Relaxed structures from a DFT study of these cases:
- a top Zr atom (originally bonded to 6 F) carrying 2 hfac (the surface has 2 F fewer) on β-ZrF4(100)
- a top Zr atom (originally bonded to 6 F) carrying 3 hfac (the surface has 3 F fewer) on β-ZrF4(100)
- the reaction Zr(hfac)2* + F* + Hhfac(g) → Zr(hfac)3* + HF(g) at a top Zr atom (originally bonded to 6 F) on β-ZrF4(100)
- the reaction Zr(hfac)3* + F* → Zr vacancy + ZrF(hfac)3(g) at a top Zr atom (originally bonded to 6 F) on β-ZrF4(100)
- the reaction Zr* + 4 F* → Zr vacancy + ZrF4(g) at a top Zr atom (originally bonded to 6 F) on β-ZrF4(100)
- the reaction Zr* + 4 F* + 3 Hhfac(g) → Zr vacancy + ZrF(hfac)3(g) + 3 HF(g) at a top Zr atom (originally bonded to 6 F) on β-ZrF4(100)
- the etch reaction ZrF4(s) + 3 Hhfac(g) → ZrF(hfac)3(g) + 3 HF(g) of bulk ZrF4 (C2/c)

They can include metastable forms and reference structures, such as a clean host or a free molecule. Learned potentials proposed many of the starting structures, and made any amorphous part.

A slab (C15F143H3O6Zr32), relaxed in r2SCAN+rVV10 with the first 54 atoms held:
199
Lattice="12.5928 0 0 3.1541 12.1914 0 0 0 32.5" pbc="T T F"
F 8.293 0.229 6.013
F 3.203 1.425 6
F 3.574 6.325 6.014
F 11.076 7.521 6
F 10.513 4.226 6.604
F 6.764 6.041 6.618
F 5.794 10.322 6.604
F 14.638 12.137 6.618
F 1.495 4.386 6.896
F 9.369 10.482 6.896
F 5.878 0.895 7.079
F 13.751 6.991 7.079
F 4.005 3.724 7.285
F 11.879 9.819 7.285
Zr 4.113 1.719 7.613
Zr 2.83 5.574 7.57
Zr 11.987 7.815 7.613
Zr 10.704 11.67 7.57
F 10.845 2.102 8.087
F 6.126 8.197 8.088
F 8.74 5.354 8.188
F 4.021 11.45 8.188
F 11.486 5.972 8.32
F 6.767 12.068 8.32
F 4.787 5.819 8.4
F 12.66 11.915 8.4
Zr 11.532 0.152 8.48
Zr 10.416 4.125 8.471
Zr 6.812 6.248 8.48
Zr 5.697 10.221 8.471
F 7.436 0.999 9.049
F 2.662 2.151 9
F 2.717 7.094 9.049
F 10.536 8.247 9.001
F 0.376 1.393 9.327
F 5.309 2.244 9.284
F 8.855 3.015 9.265
F 12.305 3.808 9.312
F 6.688 4.335 9.289
F 8.249 7.488 9.327
F 13.182 8.34 9.285
F 4.135 9.111 9.265
F 7.586 9.904 9.312
F 14.561 10.431 9.289
F 2.225 4.56 9.396
F 10.1 10.656 9.396
F 10.72 0.757 10.428
Zr 7.088 2.545 10.386
Zr 1.327 2.974 10.4
F 10.132 5.055 10.414
F 6.001 6.853 10.428
Zr 2.369 8.641 10.386
Zr 9.201 9.069 10.4
F 5.413 11.15 10.414
F 6.2 0.953 11.444
F 14.132 7.044 11.441
F 9.73 7.293 11.445
F 1.812 1.194 11.49
F 8.638 1.644 11.506
F 12.268 2.461 11.549
F 3.108 3.3 11.478
F 8.023 4.059 11.47
F 3.935 7.742 11.475
F 10.95 9.482 11.484
F 13.474 9.631 11.485
F 3.311 10.151 11.452
F 8.679 10.756 11.542
F 5.622 3.451 11.572
F 13.387 4.62 11.556
F 7.584 8.548 11.578
Zr 9.385 5.406 12.337
F 12.212 0.091 12.371
Zr 10.623 1.468 12.366
F 10.28 3.486 12.375
F 7.499 6.202 12.377
Zr 5.872 7.556 12.379
F 5.595 9.58 12.363
Zr 4.663 11.468 12.358
F 5.113 5.658 12.754
F 11.379 5.652 12.764
F 6.669 11.793 12.81
F 12.958 11.802 12.787
F 2.711 5.178 13.038
F 12.467 7.88 12.968
Zr 12.199 9.894 13.132
F 4.605 1.782 13.22
Zr 4.269 3.812 13.163
Zr 13.394 5.989 13.163
F 10.571 11.264 13.217
Zr 8.695 12.089 13.157
F 6.951 1.305 13.909
F 4.535 7.848 13.949
F 14.118 9.652 13.942
F 9.367 1.853 14.016
F 2.614 2.825 14.049
F 8.635 4.351 14.043
F 9.371 6.78 13.967
F 10.581 8.919 14.03
F 8.345 10.136 13.983
F 3.917 10.386 13.971
F 1.476 0.576 14.07
F 11.882 1.871 14.065
F 6.186 3.661 14.096
F 2.126 7.245 14.092
F 7.06 7.976 14.099
F 13.176 4.161 14.181
F 12.488 6.496 14.98
F 4.999 0.149 15.147
Zr 7.819 2.746 15.079
F 4.079 4.623 15.106
Zr 8.842 8.465 15.106
F 12.185 10.632 15.135
Zr 0.993 2.231 15.225
Zr 3.071 8.847 15.178
F 4.969 9.203 16.039
F 8.358 0.882 16.117
F 9.86 10.13 16.108
F 2.767 1.375 16.188
F 6.181 2.178 16.246
F 8.071 6.821 16.217
F 13.83 8.352 16.21
F 12.059 3.135 16.276
F 9.402 3.189 16.324
F 3.446 7.047 16.291
F 10.392 7.722 16.276
F 2.728 10.349 16.339
F 1.89 3.677 16.438
F 7.249 4.334 16.404
F 7.527 9.241 16.507
F 0.295 0.848 16.671
F 11.176 5.423 16.717
Zr 3.264 5.105 17.03
Zr 12.277 7.213 16.968
Zr 11.385 11.219 16.977
Zr 4.617 1.114 17.082
F 13.915 5.932 17.118
F 4.182 3.205 17.348
F 5.292 5.704 17.3
F 6.865 11.491 17.373
F 13.42 11.586 17.393
F 9.56 12.153 17.43
F 11.932 9.28 17.506
Zr 10.803 3.727 17.833
Zr 7.246 5.783 17.836
F 10.781 1.663 17.92
Zr 5.906 9.636 17.882
F 4.423 11.158 18.025
F 9.154 5.102 18.155
F 6.913 7.69 18.396
F 4.453 8.525 18.493
Zr 15.204 12.171 18.505
F 12.404 4.325 18.687
F 11.636 6.951 18.74
F 3.218 5.208 18.904
F 14.196 7.685 18.876
F 4.747 1.2 18.956
O 11.457 11.45 19.028
F 9.551 9.691 19.164
O 14.727 10.225 19.16
O 12.796 1.837 19.379
F 6.859 4.982 19.503
F 6.501 10.049 19.644
O 10.161 3.341 19.792
F 2.687 2.195 20.09
C 14.288 8.158 20.14
C 2.479 9.466 20.12
O 10.675 0.228 20.235
C 11.24 10.999 20.183
O 3.967 11.85 20.331
C 12.952 2.478 20.446
C 9.962 10.155 20.357
F 13.045 8.385 20.587
C 1.804 2.673 20.948
C 10.701 3.41 20.939
F 2.246 7.218 20.892
F 8.993 10.912 20.872
F 2.05 3.974 21.146
C 3.417 9.692 21.1
C 4.165 10.875 21.084
F 10.166 9.114 21.165
C 13.221 11.983 21.24
C 11.99 3.069 21.283
C 12.019 11.265 21.291
F 9.536 5.33 21.619
F 6.262 11.829 21.684
H 3.646 8.914 21.81
F 8.616 3.411 22.033
C 9.781 4.062 21.981
F 1.951 2.051 22.131
C 5.314 11.012 22.109
H 12.333 3.371 22.262
H 11.687 10.896 22.251
F 5.854 9.819 22.384
C 10.658 0.112 22.635
F 11.934 0.477 22.576
F 9.962 1.121 23.187
F 10.314 4.075 23.207
F 4.818 11.5 23.264
F 13.72 11.246 23.453

A slab (C15F143H3O6Zr32), relaxed in r2SCAN+rVV10 with the first 54 atoms held:
199
Lattice="12.5928 0 0 3.1541 12.1914 0 0 0 32.5" pbc="T T F"
F 8.293 0.229 6.013
F 3.203 1.425 6
F 3.574 6.325 6.014
F 11.076 7.521 6
F 10.513 4.226 6.604
F 6.764 6.041 6.618
F 5.794 10.322 6.604
F 14.638 12.137 6.617
F 1.495 4.386 6.896
F 9.369 10.482 6.896
F 5.878 0.895 7.079
F 13.751 6.991 7.079
F 4.005 3.724 7.285
F 11.879 9.819 7.285
Zr 4.113 1.719 7.613
Zr 2.83 5.574 7.57
Zr 11.987 7.815 7.613
Zr 10.704 11.67 7.57
F 10.845 2.102 8.087
F 6.126 8.197 8.088
F 8.74 5.354 8.188
F 4.021 11.45 8.188
F 11.486 5.972 8.32
F 6.767 12.068 8.32
F 4.787 5.819 8.4
F 12.66 11.915 8.4
Zr 11.532 0.152 8.48
Zr 10.416 4.125 8.471
Zr 6.812 6.248 8.48
Zr 5.697 10.221 8.471
F 7.436 0.999 9.049
F 2.662 2.151 9
F 2.717 7.094 9.049
F 10.536 8.247 9.001
F 0.376 1.393 9.327
F 5.309 2.244 9.284
F 8.855 3.015 9.265
F 12.305 3.808 9.312
F 6.688 4.335 9.289
F 8.249 7.488 9.327
F 13.182 8.34 9.285
F 4.135 9.111 9.265
F 7.586 9.904 9.312
F 14.561 10.431 9.289
F 2.225 4.56 9.396
F 10.1 10.656 9.396
F 10.72 0.757 10.428
Zr 7.088 2.545 10.386
Zr 1.327 2.974 10.4
F 10.132 5.055 10.414
F 6.001 6.853 10.428
Zr 2.369 8.641 10.386
Zr 9.201 9.069 10.4
F 5.413 11.15 10.414
F 6.209 0.946 11.434
F 9.731 7.3 11.448
F 1.807 1.191 11.483
F 8.641 1.647 11.509
F 12.267 2.462 11.543
F 3.102 3.288 11.488
F 8.026 4.059 11.466
F 13.38 4.625 11.545
F 14.116 7.056 11.451
F 3.932 7.735 11.475
F 10.971 9.488 11.457
F 13.478 9.624 11.489
F 3.314 10.141 11.462
F 5.628 3.462 11.573
F 7.577 8.553 11.582
F 8.692 10.747 11.552
Zr 9.385 5.404 12.337
F 12.215 0.086 12.366
Zr 10.627 1.467 12.368
F 10.285 3.489 12.384
F 7.498 6.206 12.365
Zr 5.865 7.559 12.379
F 5.589 9.584 12.379
Zr 4.664 11.471 12.358
F 5.119 5.668 12.756
F 11.384 5.663 12.753
F 6.673 11.796 12.783
F 12.959 11.797 12.793
F 2.713 5.176 13.001
F 12.474 7.886 13.027
Zr 12.188 9.891 13.121
F 4.605 1.781 13.169
Zr 4.278 3.818 13.164
Zr 13.402 5.979 13.165
F 10.57 11.278 13.219
Zr 8.692 12.098 13.154
F 6.944 1.317 13.908
F 10.494 8.93 13.93
F 14.133 9.67 13.94
F 9.378 1.843 14.021
F 11.897 1.862 14.049
F 8.622 4.334 14.034
F 9.349 6.757 13.97
F 4.522 7.881 13.959
F 8.297 10.166 14.007
F 3.919 10.422 14.005
F 1.515 0.601 14.053
F 2.688 2.829 14.128
F 6.157 3.647 14.135
F 2.133 7.232 14.112
F 7.046 7.955 14.113
F 13.205 4.123 14.153
F 12.489 6.428 14.981
F 4.96 0.203 15.144
Zr 7.843 2.735 15.094
F 4.071 4.744 15.059
Zr 8.823 8.466 15.09
F 12.154 10.553 15.126
Zr 1.002 2.222 15.238
Zr 3.058 8.872 15.191
F 8.347 0.83 16.081
F 4.943 9.247 16.089
F 9.83 10.089 16.084
F 10.454 7.721 16.154
F 13.786 8.363 16.174
F 2.719 1.357 16.285
F 6.232 2.167 16.281
F 12.044 3.095 16.258
F 9.416 3.154 16.35
F 8.147 6.835 16.281
F 3.451 7.113 16.318
F 1.894 3.687 16.436
F 7.285 4.346 16.392
F 2.71 10.35 16.428
F 7.498 9.247 16.508
F 0.208 0.767 16.565
F 11.106 5.384 16.685
Zr 3.284 5.141 16.988
F 13.934 5.941 17.037
Zr 12.26 7.173 16.951
Zr 11.348 11.178 16.959
Zr 4.632 1.137 17.083
F 4.218 3.26 17.235
F 5.341 5.738 17.218
F 13.368 11.591 17.323
F 9.531 12.1 17.383
F 11.892 9.237 17.518
F 6.902 11.53 17.495
Zr 7.261 5.766 17.848
Zr 10.862 3.709 17.861
Zr 5.918 9.638 17.936
F 10.729 1.665 17.967
F 4.429 11.175 18.097
F 9.128 4.947 18.261
F 6.917 7.679 18.411
Zr 15.152 12.075 18.41
F 12.568 4.293 18.502
F 4.456 8.562 18.569
F 11.486 6.849 18.672
F 3.297 5.424 18.847
F 13.958 7.64 18.793
F 5.009 1.398 18.91
O 11.423 11.412 18.993
O 12.931 1.676 19.128
O 14.58 10.148 19.091
F 9.487 9.683 19.198
F 2.848 2.935 19.463
F 6.77 4.996 19.5
F 6.513 10.05 19.693
O 10.629 3.454 19.961
F 2.741 0.864 20.074
C 13.962 8.121 20.066
C 14.794 9.395 20.09
O 10.592 0.266 20.173
C 0.782 2.22 20.178
C 11.171 11.031 20.169
C 2.304 2.087 20.356
F 12.702 8.398 20.415
C 9.862 10.246 20.36
O 3.655 11.752 20.425
F 8.9 11.081 20.754
C 11.418 3.549 20.942
F 14.418 7.163 20.856
C 12.696 3.019 21.092
C 3.007 9.622 21.179
C 13.1 12.127 21.188
F 9.991 9.281 21.272
C 3.71 10.827 21.253
C 11.925 11.358 21.272
F 2.734 2.434 21.568
F 11.319 5.752 21.723
H 3.107 8.874 21.949
H 13.24 3.311 21.977
C 10.924 4.506 22.044
F 9.599 4.501 22.135
H 11.564 11.069 22.247
F 5.691 10.248 22.411
C 10.415 0.525 22.542
C 4.61 11.027 22.491
F 1.847 0.099 22.622
F 11.738 0.668 22.609
F 9.863 1.745 22.683
F 11.438 4.209 23.245
F 3.936 10.677 23.603
F 13.185 11.97 23.582

A slab (C15F143H3O6Zr32), relaxed in r2SCAN+rVV10 with the first 54 atoms held:
199
Lattice="12.5928 0 0 3.1541 12.1914 0 0 0 32.5" pbc="T T F"
F 8.293 0.229 6.013
F 3.203 1.425 6
F 3.574 6.325 6.014
F 11.076 7.521 6
F 10.513 4.226 6.604
F 6.764 6.041 6.618
F 5.794 10.322 6.604
F 14.638 12.137 6.618
F 1.495 4.386 6.896
F 9.369 10.482 6.896
F 5.878 0.895 7.079
F 13.751 6.991 7.079
F 4.005 3.724 7.285
F 11.879 9.819 7.285
Zr 4.113 1.719 7.613
Zr 2.83 5.574 7.57
Zr 11.987 7.815 7.613
Zr 10.704 11.67 7.57
F 10.845 2.102 8.087
F 6.126 8.197 8.088
F 8.74 5.354 8.188
F 4.021 11.45 8.188
F 11.486 5.972 8.32
F 6.767 12.068 8.32
F 4.787 5.819 8.4
F 12.66 11.915 8.4
Zr 11.532 0.152 8.48
Zr 10.416 4.125 8.471
Zr 6.812 6.248 8.48
Zr 5.697 10.221 8.471
F 7.436 0.999 9.049
F 2.662 2.151 9
F 2.717 7.094 9.049
F 10.536 8.247 9.001
F 0.376 1.393 9.327
F 5.309 2.244 9.284
F 8.855 3.015 9.265
F 12.305 3.808 9.312
F 6.688 4.335 9.289
F 8.249 7.488 9.327
F 13.182 8.34 9.285
F 4.135 9.111 9.265
F 7.586 9.904 9.312
F 14.561 10.431 9.289
F 2.225 4.56 9.396
F 10.1 10.656 9.396
F 10.72 0.757 10.428
Zr 7.088 2.545 10.386
Zr 1.327 2.974 10.4
F 10.132 5.055 10.414
F 6.001 6.853 10.428
Zr 2.369 8.641 10.386
Zr 9.201 9.069 10.4
F 5.413 11.15 10.414
F 6.2 0.953 11.443
F 14.134 7.044 11.442
F 9.732 7.294 11.445
F 1.81 1.193 11.491
F 8.638 1.643 11.506
F 12.268 2.461 11.546
F 3.108 3.297 11.477
F 8.022 4.058 11.47
F 3.936 7.742 11.475
F 10.951 9.485 11.483
F 13.474 9.633 11.483
F 3.312 10.149 11.453
F 8.681 10.756 11.543
F 5.621 3.451 11.573
F 13.386 4.62 11.557
F 7.584 8.549 11.578
Zr 9.386 5.406 12.338
F 12.212 0.09 12.37
Zr 10.623 1.468 12.366
F 10.28 3.486 12.374
F 7.5 6.203 12.376
Zr 5.871 7.556 12.379
F 5.595 9.58 12.364
Zr 4.663 11.468 12.358
F 5.115 5.658 12.757
F 11.379 5.652 12.765
F 6.669 11.793 12.81
F 12.959 11.801 12.791
F 2.713 5.179 13.03
F 12.468 7.881 12.965
Zr 12.199 9.893 13.131
F 4.603 1.782 13.218
Zr 4.268 3.812 13.162
Zr 13.394 5.989 13.164
F 10.572 11.266 13.223
Zr 8.696 12.09 13.157
F 6.95 1.311 13.904
F 14.122 9.648 13.938
F 9.37 1.854 14.017
F 8.636 4.349 14.043
F 9.369 6.779 13.968
F 4.533 7.85 13.95
F 10.574 8.917 14.021
F 8.341 10.14 13.985
F 3.919 10.388 13.974
F 1.478 0.575 14.072
F 11.887 1.872 14.058
F 2.616 2.826 14.054
F 6.18 3.661 14.1
F 2.126 7.238 14.1
F 7.059 7.977 14.099
F 13.181 4.168 14.186
F 12.479 6.506 14.977
F 5.002 0.153 15.15
Zr 7.82 2.745 15.078
F 4.072 4.631 15.104
Zr 8.841 8.468 15.105
F 12.189 10.617 15.136
Zr 0.993 2.228 15.228
Zr 3.071 8.847 15.18
F 4.969 9.205 16.045
F 8.354 0.87 16.103
F 9.862 10.127 16.103
F 2.77 1.37 16.193
F 8.071 6.827 16.219
F 13.825 8.356 16.207
F 6.189 2.179 16.253
F 12.046 3.126 16.261
F 9.394 3.175 16.336
F 3.446 7.053 16.299
F 10.393 7.722 16.271
F 2.73 10.349 16.344
F 1.884 3.67 16.446
F 7.25 4.34 16.395
F 7.526 9.247 16.509
F 0.293 0.848 16.671
F 11.174 5.416 16.701
Zr 3.261 5.105 17.027
Zr 12.274 7.211 16.966
Zr 11.388 11.214 16.975
Zr 4.623 1.115 17.083
F 13.913 5.93 17.099
F 4.18 3.208 17.343
F 5.29 5.699 17.301
F 6.873 11.496 17.397
F 13.42 11.596 17.379
F 9.564 12.145 17.428
F 11.927 9.274 17.516
Zr 10.809 3.731 17.829
Zr 7.245 5.782 17.834
F 10.79 1.669 17.939
Zr 5.906 9.637 17.888
F 4.425 11.166 18.03
F 9.152 5.098 18.151
F 6.906 7.689 18.393
F 4.447 8.536 18.5
Zr 15.204 12.166 18.508
F 12.434 4.299 18.657
F 11.606 6.917 18.725
F 3.207 5.218 18.901
F 14.134 7.692 18.85
F 4.79 1.225 18.953
O 11.473 11.461 19.025
O 14.702 10.225 19.147
F 9.545 9.724 19.179
O 12.822 1.811 19.388
F 6.861 4.983 19.501
F 6.495 10.041 19.655
O 10.198 3.373 19.806
C 14.19 8.173 20.117
C 15.01 9.457 20.113
O 10.68 0.236 20.237
F 2.711 2.028 20.158
C 11.227 11.047 20.189
C 9.929 10.234 20.362
O 3.954 11.806 20.351
C 12.988 2.447 20.457
F 12.938 8.437 20.514
F 8.961 11.028 20.814
C 10.758 3.449 20.942
F 2.093 7.222 20.893
C 1.838 2.578 20.983
F 2.151 3.87 21.148
C 3.343 9.659 21.108
C 4.12 10.825 21.102
F 10.092 9.225 21.22
C 13.212 12.02 21.246
C 12.043 3.082 21.279
C 11.995 11.327 21.301
F 9.673 5.416 21.617
H 3.542 8.875 21.821
F 6.215 11.75 21.762
C 9.87 4.142 21.986
F 8.681 3.539 22.051
C 5.258 10.923 22.145
F 1.93 1.984 22.187
H 12.396 3.386 22.254
H 11.646 10.986 22.264
F 5.789 9.718 22.383
C 10.649 0.159 22.639
F 11.934 0.487 22.581
F 9.977 1.198 23.166
F 10.411 4.143 23.209
F 4.748 11.372 23.31
F 13.675 11.313 23.477

A slab (C15F143H3O6Zr32), relaxed in r2SCAN+rVV10 with the first 54 atoms held:
199
Lattice="12.5928 0 0 3.1541 12.1914 0 0 0 32.5" pbc="T T F"
F 8.293 0.229 6.013
F 3.203 1.425 6
F 3.574 6.325 6.014
F 11.076 7.521 6
F 10.513 4.226 6.604
F 6.764 6.041 6.618
F 5.794 10.322 6.604
F 14.638 12.137 6.617
F 1.495 4.386 6.896
F 9.369 10.482 6.896
F 5.878 0.895 7.079
F 13.751 6.991 7.079
F 4.005 3.724 7.285
F 11.879 9.819 7.285
Zr 4.113 1.719 7.613
Zr 2.83 5.574 7.57
Zr 11.987 7.815 7.613
Zr 10.704 11.67 7.57
F 10.845 2.102 8.087
F 6.126 8.197 8.088
F 8.74 5.354 8.188
F 4.021 11.45 8.188
F 11.486 5.972 8.32
F 6.767 12.068 8.32
F 4.787 5.819 8.4
F 12.66 11.915 8.4
Zr 11.532 0.152 8.48
Zr 10.416 4.125 8.471
Zr 6.812 6.248 8.48
Zr 5.697 10.221 8.471
F 7.436 0.999 9.049
F 2.662 2.151 9
F 2.717 7.094 9.049
F 10.536 8.247 9.001
F 0.376 1.393 9.327
F 5.309 2.244 9.284
F 8.855 3.015 9.265
F 12.305 3.808 9.312
F 6.688 4.335 9.289
F 8.249 7.488 9.327
F 13.182 8.34 9.285
F 4.135 9.111 9.265
F 7.586 9.904 9.312
F 14.561 10.431 9.289
F 2.225 4.56 9.396
F 10.1 10.656 9.396
F 10.72 0.757 10.428
Zr 7.088 2.545 10.386
Zr 1.327 2.974 10.4
F 10.132 5.055 10.414
F 6.001 6.853 10.428
Zr 2.369 8.641 10.386
Zr 9.201 9.069 10.4
F 5.413 11.15 10.414
F 14.067 7.034 11.384
F 3.301 10.166 11.445
F 6.235 0.964 11.474
F 1.838 1.197 11.485
F 8.649 1.635 11.474
F 3.091 3.363 11.491
F 5.61 3.5 11.513
F 8.03 4.041 11.468
F 13.411 4.646 11.532
F 9.705 7.282 11.465
F 3.908 7.74 11.495
F 10.957 9.43 11.489
F 8.646 10.752 11.54
F 12.303 2.448 11.591
F 7.579 8.546 11.575
F 13.489 9.561 11.558
F 5.583 9.583 12.331
Zr 4.653 11.475 12.338
F 12.206 0.1 12.385
Zr 10.593 1.453 12.366
F 10.306 3.466 12.359
Zr 9.386 5.376 12.353
F 7.492 6.177 12.377
Zr 5.885 7.565 12.384
F 12.951 11.774 12.736
F 5.083 5.686 12.76
F 11.395 5.669 12.78
F 6.635 11.775 12.817
F 4.618 1.78 13.114
Zr 4.335 3.812 13.149
Zr 13.429 6.037 13.113
F 12.432 7.877 13.104
F 10.564 11.272 13.09
F 2.69 5.168 13.208
Zr 12.151 9.913 13.172
Zr 8.663 12.063 13.175
F 2.18 7.452 13.858
F 9.25 1.755 13.954
F 2.678 2.797 13.98
F 6.281 3.582 13.983
F 13.04 4.031 13.962
F 8.691 4.28 14.019
F 9.371 6.708 14.001
F 4.631 7.92 13.993
F 3.929 10.405 13.977
F 1.429 0.63 14.06
F 6.839 1.154 14.105
F 11.773 1.834 14.142
F 7.127 7.945 14.079
F 10.548 8.939 14.096
F 13.984 9.781 14.083
F 8.418 10.175 14.082
Zr 0.992 2.394 15.023
F 4.664 0.228 15.104
F 4.225 4.471 15.109
F 12.825 6.262 15.056
Zr 7.814 2.699 15.157
Zr 8.847 8.342 15.178
Zr 3.065 8.894 15.18
F 11.938 10.801 15.185
F 1.85 4.004 16.108
F 3.453 6.973 16.122
F 5.979 2.249 16.237
F 9.665 3.011 16.15
F 10.557 7.455 16.169
F 13.922 8.245 16.197
F 8.179 0.919 16.26
F 2.396 1.492 16.291
F 7.486 4.288 16.338
F 4.81 9.135 16.321
F 7.387 9.252 16.316
F 9.741 9.828 16.348
F 15.239 10.396 16.291
F 8.136 6.867 16.474
F 12.305 2.638 16.589
F 11.578 5.156 16.936
Zr 4.409 1.145 17.011
Zr 3.375 5.137 17.024
Zr 12.393 7.136 17.006
F 5.389 5.612 17.118
Zr 11.148 11.153 17.072
F 6.447 11.554 17.219
F 12.046 9.28 17.308
F 9.287 12.079 17.267
F 3.932 3.143 17.392
F 14.089 6.022 17.486
Zr 10.783 3.459 17.89
Zr 6.085 9.63 17.934
F 9.286 4.903 18.099
Zr 7.284 5.628 18.082
F 12.693 12.024 18.056
F 6.317 7.641 18.266
F 11.474 1.585 18.665
F 9.276 2.409 18.781
F 6.601 4.011 18.804
F 11.972 7.06 18.833
F 4.51 1.059 18.888
F 3.506 5.3 18.899
F 4.538 10.06 18.944
F 14.534 8.476 18.987
O 10.603 10.622 19.007
F 9.498 8.243 19.193
F 7.487 10.056 19.169
F 11.768 4.148 19.365
F 7.771 6.218 19.813
O 13.631 10.733 19.928
Zr 10.084 0.682 19.994
C 9.976 10.387 20.073
O 7.981 0.783 20.22
C 14.526 8.551 20.324
C 9.695 8.899 20.338
F 2.244 0.398 20.415
O 12.048 0.381 20.845
F 13.836 7.516 20.808
F 3.193 8.443 20.761
C 13.921 9.883 20.811
F 10.803 8.401 20.924
C 7.055 0.413 21
C 9.649 11.335 21.036
O 10.357 2.446 21.15
F 8.673 8.696 21.159
F 5.874 2.414 21.284
C 12.859 1.15 21.433
C 1.657 0.527 21.611
F 10.142 5.032 21.564
C 11.345 2.996 21.708
H 8.958 11.073 21.822
C 12.607 2.437 21.886
C 6.555 1.497 21.97
O 12.802 12.186 22.015
C 13.728 10.015 22.183
F 4.707 11.503 22.159
C 11.053 4.393 22.282
F 12.161 5.138 22.344
F 2.453 1.27 22.387
H 0.794 3.006 22.365
F 7.584 2.094 22.574
C 13.12 11.159 22.676
H 13.964 9.194 22.842
F 5.751 0.987 22.912
F 10.581 4.247 23.535
C 12.723 11.252 24.153
F 11.397 11.424 24.249
F 10.168 0.112 24.722
F 13.055 10.156 24.841
